Relaxed structures from a DFT study of Ti(CH3)2Cp2 adsorbed on Si-terminated C54-TiSi2(111) precovered with 17.6 Ti per nm²

They can include metastable forms and reference structures, such as a clean host or a free molecule. Learned potentials proposed many of the starting structures, and made any amorphous part.

A slab (Si64Ti64, net moment 6 μB), relaxed in rev-vdW-DF2 with the first 40 atoms held:
128
Lattice="13.9682 0 0 -5.9337 13.0041 0 0 0 22.5" pbc="T T F"
Si 10.981 0.555 6
Si 1.509 2.181 6
Si 6.006 3.806 6
Si 10.502 5.432 6
Si 1.03 7.057 6
Si 5.526 8.683 6
Si -3.946 10.308 6
Si 0.551 11.934 6
Si 8.08 1.548 6.934
Si -1.392 3.174 6.934
Si 3.104 4.799 6.934
Si 7.601 6.425 6.934
Si -1.871 8.05 6.934
Si 2.625 9.676 6.934
Si 7.122 11.301 6.934
Si -2.35 12.927 6.934
Ti 13.449 0.798 7.256
Ti 3.977 2.423 7.256
Ti 8.473 4.049 7.256
Ti -0.999 5.674 7.256
Ti 3.498 7.3 7.256
Ti 7.994 8.925 7.256
Ti -1.478 10.551 7.256
Ti 3.019 12.176 7.256
Ti 6.051 0.165 8.19
Ti 10.548 1.791 8.19
Ti 1.076 3.416 8.19
Ti 5.572 5.042 8.19
Ti 10.068 6.667 8.19
Ti 0.597 8.293 8.19
Ti 5.093 9.918 8.19
Ti -4.379 11.544 8.19
Si 1.948 1.04 8.512
Si 6.445 2.666 8.512
Si 10.941 4.291 8.512
Si 1.469 5.917 8.512
Si 5.965 7.542 8.512
Si -3.506 9.168 8.512
Si 0.99 10.793 8.512
Si 5.486 12.419 8.512
Si 8.506 0.409 9.432
Si 13.002 2.035 9.431
Si 3.53 3.66 9.432
Si 8.027 5.286 9.432
Si -1.445 6.912 9.432
Si 3.052 8.537 9.432
Si 7.548 10.162 9.432
Si -1.924 11.788 9.432
Si 4.345 1.246 9.72
Si 8.841 2.872 9.719
Si -0.63 4.497 9.72
Si 3.866 6.122 9.72
Si 8.362 7.748 9.719
Si -1.109 9.374 9.72
Si 3.387 10.999 9.72
Si 7.883 12.625 9.719
Si 10.887 0.68 10.729
Si 1.416 2.304 10.729
Si 5.913 3.93 10.73
Si 10.409 5.556 10.728
Si 0.938 7.181 10.729
Si 5.434 8.808 10.73
Si -4.038 10.432 10.728
Si 0.457 12.058 10.729
Ti 6.809 1.561 11.013
Ti 11.305 3.187 11.012
Ti 1.833 4.811 11.013
Ti 6.329 6.438 11.012
Ti -3.142 8.063 11.013
Ti 1.354 9.688 11.013
Ti 5.851 11.315 11.012
Ti -3.621 12.939 11.014
Ti 13.324 0.86 11.857
Ti 3.853 2.485 11.857
Ti 8.35 4.111 11.857
Ti -1.123 5.737 11.857
Ti 3.375 7.362 11.857
Ti 7.872 8.988 11.857
Ti -1.602 10.613 11.857
Ti 2.894 12.239 11.857
Si 4.843 0.08 12.354
Si 9.338 1.705 12.352
Si -0.132 3.33 12.353
Si 4.361 4.955 12.352
Si 8.86 6.581 12.351
Si -0.611 8.207 12.352
Si 3.884 9.834 12.352
Si 8.383 11.459 12.352
Si 1.7 1.388 13.291
Si 6.197 3.014 13.292
Si 10.694 4.642 13.291
Si 1.223 6.265 13.291
Si 5.719 7.892 13.291
Si -3.753 9.518 13.292
Si 0.743 11.142 13.292
Si 5.237 12.768 13.291
Ti 7.202 0.664 13.625
Ti 11.697 2.291 13.624
Ti 2.227 3.914 13.627
Ti 6.721 5.541 13.621
Ti -2.749 7.168 13.624
Ti 1.749 8.791 13.625
Ti 6.244 10.418 13.622
Ti -3.227 12.044 13.628
Ti 4.132 1.585 14.33
Ti 8.63 3.211 14.328
Ti -0.842 4.836 14.327
Ti 3.655 6.461 14.327
Ti 8.151 8.086 14.326
Ti -1.32 9.712 14.328
Ti 3.175 11.338 14.328
Ti 7.669 12.963 14.326
Ti 9.59 0.939 14.964
Ti 0.117 2.562 14.963
Ti 4.615 4.189 14.963
Ti 9.109 5.815 14.962
Ti -0.361 7.439 14.963
Ti 4.136 9.065 14.963
Ti 8.629 10.69 14.962
Ti -0.839 12.316 14.965
Ti 1.993 0.385 15.702
Ti 6.493 2.012 15.703
Ti 10.988 3.64 15.702
Ti 1.517 5.264 15.703
Ti 6.015 6.887 15.702
Ti -3.458 8.513 15.702
Ti 1.039 10.138 15.703
Ti 5.535 11.765 15.702

A slab (Si64Ti64, net moment 4 μB), relaxed in rev-vdW-DF2 with the first 40 atoms held:
128
Lattice="13.9682 0 0 -5.9337 13.0041 0 0 0 22.5" pbc="T T F"
Si 10.981 0.555 6
Si 1.509 2.181 6
Si 6.006 3.806 6
Si 10.502 5.432 6
Si 1.03 7.057 6
Si 5.526 8.683 6
Si -3.946 10.308 6
Si 0.551 11.934 6
Si 8.08 1.548 6.934
Si -1.392 3.174 6.934
Si 3.104 4.799 6.934
Si 7.601 6.425 6.934
Si -1.871 8.05 6.934
Si 2.625 9.676 6.934
Si 7.122 11.301 6.934
Si -2.35 12.927 6.934
Ti 13.449 0.798 7.256
Ti 3.977 2.423 7.256
Ti 8.473 4.049 7.256
Ti -0.999 5.674 7.256
Ti 3.498 7.3 7.256
Ti 7.994 8.925 7.256
Ti -1.478 10.551 7.256
Ti 3.019 12.176 7.256
Ti 6.051 0.165 8.19
Ti 10.548 1.791 8.19
Ti 1.076 3.416 8.19
Ti 5.572 5.042 8.19
Ti 10.068 6.667 8.19
Ti 0.597 8.293 8.19
Ti 5.093 9.918 8.19
Ti -4.379 11.544 8.19
Si 1.948 1.04 8.512
Si 6.445 2.666 8.512
Si 10.941 4.291 8.512
Si 1.469 5.917 8.512
Si 5.965 7.542 8.512
Si -3.506 9.168 8.512
Si 0.99 10.793 8.512
Si 5.486 12.419 8.512
Si 8.507 0.412 9.43
Si 13.001 2.036 9.43
Si 3.529 3.659 9.431
Si 8.031 5.285 9.434
Si -1.444 6.909 9.433
Si 3.046 8.538 9.433
Si 7.548 10.161 9.43
Si -1.924 11.785 9.432
Si 4.347 1.246 9.715
Si 8.838 2.875 9.731
Si -0.625 4.501 9.721
Si 3.858 6.123 9.713
Si 8.367 7.748 9.723
Si -1.108 9.37 9.722
Si 3.383 11.003 9.719
Si 7.878 12.624 9.711
Si 10.867 0.691 10.746
Si 1.416 2.306 10.718
Si 5.924 3.928 10.729
Si 10.411 5.561 10.729
Si 0.937 7.189 10.747
Si 5.428 8.813 10.723
Si -4.036 10.426 10.727
Si 0.447 12.05 10.72
Ti 6.814 1.548 11.027
Ti 11.305 3.193 11.007
Ti 1.841 4.814 11.024
Ti 6.317 6.442 11.001
Ti -3.128 8.063 11.028
Ti 1.355 9.697 11.01
Ti 5.845 11.319 11.005
Ti -3.627 12.938 11.004
Ti 13.321 0.863 11.844
Ti 3.375 7.366 11.839
Ti 3.858 2.47 11.858
Ti 8.367 4.114 11.88
Ti -1.118 5.736 11.858
Ti 7.867 8.989 11.852
Ti -1.602 10.606 11.857
Ti 2.875 12.261 11.856
Si 4.835 0.067 12.341
Si -0.124 3.331 12.34
Si 4.351 4.941 12.332
Si 3.874 9.85 12.344
Si 8.371 11.458 12.331
Si 9.304 1.722 12.398
Si 8.873 6.592 12.355
Si -0.592 8.199 12.404
Si 6.197 3.03 13.205
Si 1.692 1.387 13.272
Si 10.698 4.646 13.288
Si 5.719 7.904 13.271
Si -3.77 9.499 13.292
Si 0.731 11.164 13.296
Si 5.226 12.77 13.262
Si 1.26 6.286 13.356
Ti 11.693 2.3 13.601
Ti 6.709 5.562 13.583
Ti 1.761 8.813 13.625
Ti 6.243 10.43 13.612
Ti -3.25 12.038 13.607
Ti 7.169 0.676 13.691
Ti 2.251 3.893 13.653
Ti -2.74 7.163 13.671
Ti 4.119 1.536 14.296
Ti -0.815 4.829 14.301
Ti 3.689 6.42 14.337
Ti 8.131 8.09 14.329
Ti -1.359 9.747 14.343
Ti 3.15 11.387 14.321
Ti 7.659 12.964 14.301
Ti 8.624 3.217 14.407
Ti 0.096 2.542 14.934
Ti 4.723 4.133 14.925
Ti 4.149 9.092 14.94
Ti 8.614 10.691 14.95
Ti -0.896 12.278 14.928
Ti 9.647 0.93 14.976
Ti 9.105 5.805 14.95
Ti -0.299 7.465 15.06
Ti 1.964 0.395 15.679
Ti 11.027 3.666 15.687
Ti 1.55 5.245 15.729
Ti 5.986 6.92 15.697
Ti -3.488 8.527 15.721
Ti 1.012 10.097 15.744
Ti 5.538 11.781 15.69
Ti 2.279 7.706 16.197

A slab (Si64Ti64, net moment 4.5 μB), relaxed in rev-vdW-DF2 with the first 40 atoms held:
128
Lattice="13.9682 0 0 -5.9337 13.0041 0 0 0 22.5" pbc="T T F"
Si 10.981 0.555 6
Si 1.509 2.181 6
Si 6.006 3.806 6
Si 10.502 5.432 6
Si 1.03 7.057 6
Si 5.526 8.683 6
Si -3.946 10.308 6
Si 0.551 11.934 6
Si 8.08 1.548 6.934
Si -1.392 3.174 6.934
Si 3.104 4.799 6.934
Si 7.601 6.425 6.934
Si -1.871 8.05 6.934
Si 2.625 9.676 6.934
Si 7.122 11.301 6.934
Si -2.35 12.927 6.934
Ti 13.449 0.798 7.256
Ti 3.977 2.423 7.256
Ti 8.473 4.049 7.256
Ti -0.999 5.674 7.256
Ti 3.498 7.3 7.256
Ti 7.994 8.925 7.256
Ti -1.478 10.551 7.256
Ti 3.019 12.176 7.256
Ti 6.051 0.165 8.19
Ti 10.548 1.791 8.19
Ti 1.076 3.416 8.19
Ti 5.572 5.042 8.19
Ti 10.068 6.667 8.19
Ti 0.597 8.293 8.19
Ti 5.093 9.918 8.19
Ti -4.379 11.544 8.19
Si 1.948 1.04 8.512
Si 6.445 2.666 8.512
Si 10.941 4.291 8.512
Si 1.469 5.917 8.512
Si 5.965 7.542 8.512
Si -3.506 9.168 8.512
Si 0.99 10.793 8.512
Si 5.486 12.419 8.512
Si 8.506 0.409 9.432
Si 13.002 2.034 9.432
Si 3.531 3.659 9.432
Si 8.027 5.285 9.432
Si -1.445 6.911 9.432
Si 3.051 8.536 9.432
Si 7.548 10.162 9.432
Si -1.924 11.787 9.432
Si 4.345 1.246 9.72
Si 8.841 2.872 9.72
Si -0.631 4.497 9.719
Si 3.866 6.122 9.719
Si 8.362 7.748 9.719
Si -1.109 9.374 9.72
Si 3.386 10.999 9.718
Si 7.883 12.625 9.719
Si 10.889 0.679 10.728
Si 1.416 2.305 10.729
Si 5.912 3.93 10.729
Si 10.408 5.555 10.728
Si 0.937 7.181 10.729
Si 5.433 8.806 10.728
Si -4.039 10.432 10.729
Si 0.459 12.058 10.73
Ti 6.809 1.561 11.012
Ti 11.305 3.186 11.012
Ti 1.833 4.812 11.013
Ti 6.33 6.437 11.013
Ti -3.143 8.062 11.013
Ti 1.354 9.688 11.013
Ti 5.851 11.313 11.013
Ti -3.621 12.939 11.013
Ti 13.326 0.86 11.857
Ti 3.854 2.486 11.857
Ti 8.35 4.111 11.858
Ti -1.123 5.736 11.857
Ti 3.373 7.361 11.857
Ti 7.87 8.988 11.857
Ti -1.601 10.613 11.857
Ti 2.897 12.238 11.856
Si 4.843 0.08 12.352
Si 9.34 1.704 12.352
Si -0.133 3.331 12.352
Si 4.365 4.957 12.353
Si 8.859 6.581 12.352
Si -0.612 8.206 12.353
Si 3.884 9.832 12.353
Si 8.38 11.457 12.352
Si 1.702 1.389 13.291
Si 6.198 3.015 13.292
Si 10.693 4.64 13.291
Si 1.22 6.264 13.293
Si 5.717 7.89 13.292
Si -3.754 9.516 13.291
Si 0.745 11.143 13.291
Si 5.24 12.769 13.291
Ti 7.204 0.666 13.622
Ti 11.699 2.291 13.623
Ti 2.226 3.916 13.624
Ti 6.723 5.542 13.628
Ti -2.748 7.167 13.624
Ti 1.746 8.792 13.625
Ti 6.243 10.417 13.629
Ti -3.226 12.043 13.626
Ti 4.135 1.585 14.327
Ti 8.631 3.209 14.328
Ti -0.844 4.835 14.328
Ti 3.652 6.46 14.329
Ti 8.151 8.086 14.328
Ti -1.321 9.714 14.328
Ti 3.177 11.338 14.326
Ti 7.671 12.963 14.327
Ti 9.589 0.938 14.964
Ti 0.117 2.561 14.961
Ti 4.613 4.189 14.963
Ti 9.111 5.815 14.964
Ti -0.362 7.439 14.965
Ti 4.132 9.063 14.964
Ti 8.632 10.692 14.962
Ti -0.837 12.318 14.964
Ti 2 0.386 15.703
Ti 6.492 2.013 15.702
Ti 10.992 3.634 15.704
Ti 1.514 5.259 15.704
Ti 6.009 6.891 15.703
Ti -3.458 8.513 15.701
Ti 1.042 10.136 15.702
Ti 5.535 11.769 15.701

A slab (C12H16Si64Ti65, net moment 4.9 μB), relaxed in rev-vdW-DF2 with the first 40 atoms held:
157
Lattice="13.9682 0 0 -5.9337 13.0041 0 0 0 30" pbc="T T F"
Si 10.981 0.555 6
Si 1.509 2.181 6
Si 6.006 3.806 6
Si 10.502 5.432 6
Si 1.03 7.057 6
Si 5.526 8.683 6
Si -3.946 10.308 6
Si 0.551 11.934 6
Si 8.08 1.548 6.934
Si -1.392 3.174 6.934
Si 3.104 4.799 6.934
Si 7.601 6.425 6.934
Si -1.871 8.05 6.934
Si 2.625 9.676 6.934
Si 7.122 11.301 6.934
Si -2.35 12.927 6.934
Ti 13.449 0.798 7.256
Ti 3.977 2.423 7.256
Ti 8.473 4.049 7.256
Ti -0.999 5.674 7.256
Ti 3.498 7.3 7.256
Ti 7.994 8.925 7.256
Ti -1.478 10.551 7.256
Ti 3.019 12.176 7.256
Ti 6.051 0.165 8.19
Ti 10.548 1.791 8.19
Ti 1.076 3.416 8.19
Ti 5.572 5.042 8.19
Ti 10.068 6.667 8.19
Ti 0.597 8.293 8.19
Ti 5.093 9.918 8.19
Ti -4.379 11.544 8.19
Si 1.948 1.04 8.512
Si 6.445 2.666 8.512
Si 10.941 4.291 8.512
Si 1.469 5.917 8.512
Si 5.965 7.542 8.512
Si -3.506 9.168 8.512
Si 0.99 10.793 8.512
Si 5.486 12.419 8.512
Si 8.505 0.404 9.429
Si 13.007 2.037 9.432
Si 3.526 3.665 9.432
Si 8.023 5.286 9.431
Si -1.446 6.909 9.437
Si 3.058 8.535 9.436
Si 7.547 10.155 9.438
Si -1.925 11.798 9.421
Si 4.341 1.255 9.717
Si 8.838 2.867 9.705
Si -0.629 4.502 9.727
Si 3.879 6.125 9.727
Si 8.356 7.744 9.733
Si -1.107 9.372 9.707
Si 3.388 10.994 9.72
Si 7.874 12.623 9.715
Si 10.894 0.677 10.73
Si 1.397 2.317 10.735
Si 5.887 3.934 10.712
Si 0.95 7.177 10.712
Si -4.062 10.446 10.722
Si 0.456 12.056 10.726
Si 10.408 5.57 10.771
Si 5.445 8.797 10.751
Ti 6.799 1.566 10.992
Ti 11.296 3.192 11.001
Ti 1.834 4.811 11.031
Ti -3.16 8.081 10.988
Ti 1.362 9.687 11.02
Ti 5.85 11.307 11.014
Ti -3.628 12.95 11.003
Ti 6.353 6.43 11.053
Ti 8.328 4.094 11.825
Ti -1.622 10.623 11.821
Ti 13.335 0.876 11.854
Ti 3.841 2.497 11.858
Ti -1.1 5.734 11.869
Ti 3.393 7.367 11.858
Ti 7.887 8.973 11.885
Ti 2.885 12.226 11.854
Si 4.823 0.087 12.332
Si 9.308 1.695 12.305
Si -0.57 8.232 12.309
Si -0.13 3.366 12.416
Si 4.388 4.948 12.39
Si 3.885 9.831 12.375
Si 8.361 11.46 12.354
Si 8.872 6.522 12.483
Si 1.699 1.412 13.278
Si 6.184 3.045 13.278
Si 10.726 4.657 13.348
Si 1.231 6.248 13.276
Si 5.75 7.87 13.333
Si -3.798 9.546 13.319
Si 0.735 11.124 13.288
Si 5.226 12.736 13.267
Ti 11.673 2.263 13.532
Ti -2.721 7.225 13.464
Ti 7.171 0.676 13.571
Ti 6.246 10.406 13.642
Ti -3.247 12.072 13.604
Ti 2.22 3.915 13.701
Ti 1.77 8.762 13.672
Ti 6.78 5.533 13.758
Ti -1.359 9.781 14.231
Ti 4.143 1.598 14.318
Ti 8.614 3.225 14.25
Ti 3.683 6.469 14.333
Ti 3.156 11.328 14.347
Ti 7.657 12.969 14.321
Ti 8.158 8.112 14.405
Ti -0.905 4.801 14.58
Ti 9.54 0.907 14.898
Ti -0.447 7.401 14.856
Ti -0.846 12.339 14.941
Ti 0.099 2.514 14.979
Ti 4.619 4.193 14.992
Ti 4.145 9.065 14.993
Ti 8.632 10.727 14.985
Ti 9.586 5.923 15.292
Ti 1.997 0.43 15.68
Ti 6.53 2.035 15.668
Ti 10.917 3.487 15.694
Ti 1.536 5.476 15.73
Ti 5.514 11.804 15.699
Ti 6.022 6.894 15.762
Ti -3.344 8.5 15.78
Ti 0.892 10.123 15.76
H -1.434 8.148 16.399
C -0.723 5.93 16.634
C -1.608 4.708 16.812
C -1.606 7.111 16.988
H -4.207 9.839 17.034
C 10.921 5.171 17.073
C 10.911 6.677 17.082
H -0.662 10.264 17.249
H 0.162 5.886 17.337
H 0.502 8.82 17.52
H -1.204 3.996 17.556
H 10.408 4.706 17.941
H 10.348 7.087 17.963
C -0.155 9.591 17.991
C -3.573 9.67 17.984
H -3.154 10.675 18.185
Ti -1.914 8.389 18.585
H 9.592 9.485 18.72
H 0.403 10.167 18.742
H -1.118 5.634 19.653
C -1.373 6.61 20.059
H 0.605 7.638 20.21
H 10.365 6.493 20.254
C -2.686 7.068 20.369
C -0.471 7.656 20.365
C -2.589 8.396 20.864
C -1.22 8.759 20.853
H -0.814 9.726 21.14
H -3.417 9.023 21.184

A slab (C12H16Si64Ti65, net moment 4.7 μB), relaxed in rev-vdW-DF2 with the first 40 atoms held:
157
Lattice="13.9682 0 0 -5.9337 13.0041 0 0 0 30" pbc="T T F"
Si 10.981 0.555 6
Si 1.509 2.181 6
Si 6.006 3.806 6
Si 10.502 5.432 6
Si 1.03 7.057 6
Si 5.526 8.683 6
Si -3.946 10.308 6
Si 0.551 11.934 6
Si 8.08 1.548 6.934
Si -1.392 3.174 6.934
Si 3.104 4.799 6.934
Si 7.601 6.425 6.934
Si -1.871 8.05 6.934
Si 2.625 9.676 6.934
Si 7.122 11.301 6.934
Si -2.35 12.927 6.934
Ti 13.449 0.798 7.256
Ti 3.977 2.423 7.256
Ti 8.473 4.049 7.256
Ti -0.999 5.674 7.256
Ti 3.498 7.3 7.256
Ti 7.994 8.925 7.256
Ti -1.478 10.551 7.256
Ti 3.019 12.176 7.256
Ti 6.051 0.165 8.19
Ti 10.548 1.791 8.19
Ti 1.076 3.416 8.19
Ti 5.572 5.042 8.19
Ti 10.068 6.667 8.19
Ti 0.597 8.293 8.19
Ti 5.093 9.918 8.19
Ti -4.379 11.544 8.19
Si 1.948 1.04 8.512
Si 6.445 2.666 8.512
Si 10.941 4.291 8.512
Si 1.469 5.917 8.512
Si 5.965 7.542 8.512
Si -3.506 9.168 8.512
Si 0.99 10.793 8.512
Si 5.486 12.419 8.512
Si 8.509 0.41 9.433
Si 13.002 2.036 9.432
Si 3.534 3.659 9.43
Si 8.029 5.285 9.435
Si -1.444 6.91 9.432
Si 3.051 8.533 9.432
Si 7.545 10.165 9.427
Si -1.925 11.786 9.43
Si 4.344 1.245 9.716
Si 8.839 2.874 9.726
Si -0.627 4.499 9.718
Si 3.869 6.121 9.721
Si 8.359 7.748 9.717
Si -1.112 9.371 9.715
Si 3.381 10.998 9.717
Si 7.879 12.627 9.714
Si 1.423 2.305 10.721
Si 5.918 3.934 10.731
Si 10.405 5.569 10.739
Si 0.937 7.174 10.728
Si 5.419 8.808 10.727
Si -4.048 10.437 10.729
Si 0.454 12.053 10.725
Si 10.875 0.69 10.763
Ti 6.807 1.558 11.007
Ti 11.298 3.196 11.011
Ti 1.843 4.81 11.013
Ti 6.335 6.443 11.015
Ti -3.144 8.071 11.008
Ti 1.348 9.681 11.007
Ti 5.84 11.318 11.008
Ti -3.623 12.941 11.005
Ti 7.852 8.993 11.846
Ti 13.333 0.863 11.851
Ti 3.867 2.485 11.853
Ti 8.358 4.131 11.86
Ti -1.115 5.731 11.856
Ti 3.369 7.353 11.859
Ti -1.613 10.601 11.854
Ti 2.886 12.238 11.855
Si 4.831 0.067 12.34
Si -0.106 3.341 12.345
Si -0.608 8.203 12.347
Si 8.364 11.463 12.348
Si 9.307 1.728 12.409
Si 4.387 4.954 12.368
Si 8.868 6.604 12.365
Si 3.862 9.828 12.351
Si 1.705 1.378 13.278
Si 6.227 3.002 13.308
Si 10.707 4.623 13.313
Si 1.212 6.248 13.294
Si 5.686 7.875 13.292
Si -3.783 9.508 13.289
Si 0.73 11.115 13.277
Si 5.199 12.757 13.315
Ti 11.717 2.255 13.54
Ti 7.186 0.623 13.606
Ti 2.246 3.906 13.627
Ti 6.748 5.545 13.632
Ti -2.734 7.181 13.599
Ti 1.739 8.775 13.622
Ti 6.221 10.417 13.603
Ti -3.241 12.027 13.614
Ti 4.129 1.572 14.309
Ti -0.841 4.809 14.344
Ti 3.632 6.45 14.334
Ti 8.098 8.122 14.309
Ti -1.324 9.701 14.327
Ti 3.148 11.331 14.332
Ti 7.657 12.971 14.331
Ti 8.572 3.263 14.428
Ti 0.129 2.552 14.94
Ti -0.846 12.296 14.946
Ti 4.645 4.168 14.964
Ti 9.2 5.822 14.963
Ti -0.37 7.429 14.959
Ti 4.115 9.06 14.959
Ti 8.603 10.705 14.951
Ti 9.573 0.981 15.077
Ti 2.012 0.369 15.693
Ti 6.529 1.93 15.716
Ti 1.51 5.243 15.701
Ti 5.987 6.908 15.745
Ti -3.556 8.544 15.738
Ti 1.022 10.13 15.694
Ti 5.536 11.711 15.687
Ti 11.04 3.321 15.799
C 8.518 2.648 16.639
C 9.058 4.091 16.631
H 8.246 4.88 16.683
H 10.402 6.797 16.772
C 9.763 1.911 17.133
H 6.407 5.468 17.21
H 9.716 0.822 17.357
H 7.606 2.549 17.357
H 10.994 4.912 17.514
H 7.16 7.175 17.49
H 9.22 8.053 17.543
C 10.175 4.162 17.676
C 9.969 7.247 17.726
C 10.6 2.788 17.907
C 6.819 6.211 17.948
H -3.138 7.611 18.315
H 11.389 2.482 18.592
Ti 8.827 5.598 18.653
H 6.045 6.415 18.702
H 8.858 3.043 20.358
C 8.835 4.117 20.527
H 11.01 4.65 20.525
H 6.652 4.575 20.584
C 7.681 4.922 20.643
C 9.973 4.968 20.604
C 8.097 6.275 20.788
C 9.516 6.302 20.778
H 7.442 7.138 20.877
H 10.14 7.186 20.874

A slab (C12H16Si64Ti65, net moment 3.9 μB), relaxed in rev-vdW-DF2 with the first 40 atoms held:
157
Lattice="13.9682 0 0 -5.9337 13.0041 0 0 0 30" pbc="T T F"
Si 10.981 0.555 6
Si 1.509 2.181 6
Si 6.006 3.806 6
Si 10.502 5.432 6
Si 1.03 7.057 6
Si 5.526 8.683 6
Si -3.946 10.308 6
Si 0.551 11.934 6
Si 8.08 1.548 6.934
Si -1.392 3.174 6.934
Si 3.104 4.799 6.934
Si 7.601 6.425 6.934
Si -1.871 8.05 6.934
Si 2.625 9.676 6.934
Si 7.122 11.301 6.934
Si -2.35 12.927 6.934
Ti 13.449 0.798 7.256
Ti 3.977 2.423 7.256
Ti 8.473 4.049 7.256
Ti -0.999 5.674 7.256
Ti 3.498 7.3 7.256
Ti 7.994 8.925 7.256
Ti -1.478 10.551 7.256
Ti 3.019 12.176 7.256
Ti 6.051 0.165 8.19
Ti 10.548 1.791 8.19
Ti 1.076 3.416 8.19
Ti 5.572 5.042 8.19
Ti 10.068 6.667 8.19
Ti 0.597 8.293 8.19
Ti 5.093 9.918 8.19
Ti -4.379 11.544 8.19
Si 1.948 1.04 8.512
Si 6.445 2.666 8.512
Si 10.941 4.291 8.512
Si 1.469 5.917 8.512
Si 5.965 7.542 8.512
Si -3.506 9.168 8.512
Si 0.99 10.793 8.512
Si 5.486 12.419 8.512
Si 8.511 0.405 9.433
Si 13.002 2.032 9.426
Si 3.531 3.663 9.424
Si 8.03 5.291 9.431
Si -1.445 6.911 9.432
Si 3.057 8.541 9.435
Si 7.54 10.154 9.45
Si -1.927 11.781 9.43
Si 4.338 1.244 9.704
Si 8.842 2.867 9.713
Si -0.636 4.496 9.713
Si 3.858 6.126 9.706
Si 8.364 7.756 9.745
Si -1.11 9.372 9.717
Si 3.411 11.003 9.735
Si 7.873 12.616 9.717
Si 10.899 0.652 10.735
Si 1.413 2.32 10.723
Si 5.916 3.932 10.712
Si 10.407 5.552 10.742
Si 0.934 7.195 10.717
Si 5.401 8.811 10.715
Si 0.466 12.055 10.718
Si -4.054 10.436 10.778
Ti 6.803 1.562 10.994
Ti 11.302 3.171 10.999
Ti 1.83 4.824 10.994
Ti 6.318 6.442 11.004
Ti -3.143 8.061 11.022
Ti 1.365 9.693 11.021
Ti -3.631 12.949 10.979
Ti 5.88 11.293 11.085
Ti 13.334 0.86 11.848
Ti 3.849 2.487 11.835
Ti 8.355 4.116 11.844
Ti 3.378 7.378 11.839
Ti -1.599 10.61 11.848
Ti -1.106 5.742 11.853
Ti 7.82 8.967 11.913
Ti 2.898 12.222 11.869
Si 4.838 0.084 12.311
Si 9.329 1.698 12.322
Si -0.157 3.332 12.339
Si 4.363 4.954 12.31
Si 8.855 6.598 12.377
Si -0.595 8.218 12.36
Si 8.288 11.428 12.409
Si 4.013 9.826 12.509
Si 1.686 1.404 13.257
Si 6.177 3.03 13.261
Si 10.719 4.578 13.255
Si 1.209 6.284 13.266
Si -3.734 9.463 13.312
Si 0.715 11.138 13.281
Si 5.236 12.658 13.308
Si 5.721 7.926 13.38
Ti -3.251 12.067 13.519
Ti 7.167 0.678 13.577
Ti 11.7 2.223 13.622
Ti 2.203 3.925 13.569
Ti 6.727 5.559 13.575
Ti -2.725 7.114 13.606
Ti 1.762 8.811 13.629
Ti 6.296 10.323 14.105
Ti 3.622 6.455 14.244
Ti 4.113 1.591 14.285
Ti 8.6 3.198 14.299
Ti -0.837 4.832 14.328
Ti -1.336 9.715 14.335
Ti 7.685 12.98 14.34
Ti 3.084 11.385 14.371
Ti 8.209 8.043 14.48
Ti 9.516 0.957 14.921
Ti 4.575 4.182 14.918
Ti 9.166 5.706 14.935
Ti -0.872 12.334 14.92
Ti 0.128 2.571 14.951
Ti -0.345 7.448 14.955
Ti 8.846 10.743 14.978
Ti 4.124 9.078 15.191
Ti 2.015 0.424 15.665
Ti 6.451 2.024 15.676
Ti 10.989 3.543 15.677
Ti 1.563 5.266 15.671
Ti 5.824 6.879 15.739
Ti 1.004 10.157 15.712
Ti -3.309 8.419 15.834
Ti 5.407 12.003 15.786
C 7.427 9.508 16.15
C 5.965 9.894 16.441
C 7.538 8.052 16.616
H 8.564 7.574 16.716
H 8.066 10.241 16.763
C 5.338 8.673 17.081
H -3.612 10.057 17.095
H 5.978 10.741 17.218
C 6.455 7.816 17.623
H 4.454 8.836 17.724
H 6.174 6.759 17.865
C -3.694 9.241 17.89
H -2.68 8.772 17.976
H 8.221 5.249 18.349
H 10.68 6.273 18.703
Ti 8.341 8.307 18.692
H -3.766 9.866 18.802
H 7.465 10.794 18.887
C 8.509 5.966 19.12
C 9.805 6.503 19.308
C 7.586 10.025 19.676
C 7.648 6.545 20.095
H 6.595 9.833 20.118
H 6.587 6.342 20.212
C 9.75 7.42 20.39
H 8.24 10.444 20.459
H -3.389 8.015 20.764
C 8.418 7.44 20.882
H 8.05 8.043 21.707
